Relaxed structures from a DFT study of the gas-phase reaction Hf(CH3O)(MeCp)2(CH3) + C6H5OH → Hf(OC6H5)(CH3O)(MeCp)2 + CH4; second reactant: a molecular model of a phenolic hydroxyl, surface modeled: an oxidised carbon mask, or a resist

They can include metastable forms and fragments. Learned potentials proposed many of the starting structures.

A free molecule (19 C, 22 H, 1 Hf and 2 O atoms, singlet), relaxed in ωB97X-D3(BJ):
44
pbc="F F F"
Hf 0.501 -0.25 -0.733
C -1.992 -2.626 -1.62
H -1.756 -2.494 -2.686
H -2.752 -1.882 -1.347
H -2.423 -3.632 -1.485
C -0.765 -2.466 -0.771
C -0.73 -2.019 0.572
H -1.59 -1.697 1.159
C 0.619 -2.053 1.025
H 0.961 -1.75 2.015
C 1.425 -2.489 -0.045
H 2.507 -2.615 -0.025
C 0.573 -2.718 -1.167
H 0.883 -3.077 -2.149
C 2.553 2.543 0.169
H 2.78 2.07 1.134
H 1.647 3.15 0.303
H 3.388 3.211 -0.098
C 2.354 1.512 -0.901
C 1.536 1.641 -2.049
H 0.908 2.502 -2.28
C 1.668 0.462 -2.836
H 1.156 0.257 -3.777
C 2.552 -0.409 -2.164
H 2.863 -1.395 -2.505
C 2.955 0.227 -0.955
H 3.642 -0.179 -0.212
C -1.761 0.98 -2.69
H -2.459 0.362 -3.287
H -2.346 1.794 -2.225
H -1.041 1.444 -3.392
O -1.126 0.211 -1.722
O 0.268 0.897 0.901
C -0.554 0.922 1.962
C -1.942 1.053 1.793
H -2.338 1.128 0.777
C -2.785 1.079 2.905
H -3.864 1.181 2.758
C -2.264 0.974 4.197
H -2.928 0.993 5.065
C -0.883 0.846 4.366
H -0.461 0.765 5.373
C -0.03 0.821 3.262
H 1.052 0.726 3.385

The reactants' complex (20 C, 26 H, 1 Hf and 2 O atoms, singlet), relaxed in ωB97X-D3(BJ):
49
pbc="F F F"
Hf -0.922 0.844 -0.002
C -0.146 -0.246 1.821
H 0.003 0.383 2.715
H 0.81 -0.754 1.614
H -0.875 -1.028 2.103
C 2.233 1.873 1.455
H 2.442 0.863 1.832
H 1.711 2.435 2.244
H 3.198 2.372 1.271
C 1.43 1.83 0.187
C 1.477 0.813 -0.81
H 2.038 -0.12 -0.737
C 0.686 1.222 -1.908
H 0.517 0.644 -2.816
C 0.099 2.467 -1.585
H -0.567 3.046 -2.224
C 0.571 2.846 -0.295
H 0.334 3.771 0.229
C -1.534 3.38 2.412
H -0.694 2.878 2.918
H -2.234 3.72 3.192
H -1.145 4.274 1.904
C -2.227 2.459 1.446
C -2.577 2.732 0.098
H -2.351 3.653 -0.439
C -3.257 1.606 -0.432
H -3.634 1.504 -1.45
C -3.357 0.639 0.602
H -3.825 -0.341 0.525
C -2.721 1.161 1.75
H -2.619 0.658 2.71
C -2.326 -1.719 -1.309
H -2.58 -2.259 -0.379
H -2.02 -2.466 -2.061
H -3.239 -1.22 -1.681
O -1.289 -0.794 -1.097
O 0.713 -1.944 -2.529
H 0.014 -1.52 -1.979
C 1.522 -2.701 -1.743
C 2.675 -3.252 -2.319
H 2.878 -3.057 -3.375
C 3.537 -4.026 -1.545
H 4.435 -4.45 -2.005
C 3.269 -4.261 -0.193
H 3.951 -4.867 0.41
C 2.118 -3.713 0.375
H 1.891 -3.886 1.432
C 1.243 -2.939 -0.389
H 0.342 -2.511 0.057
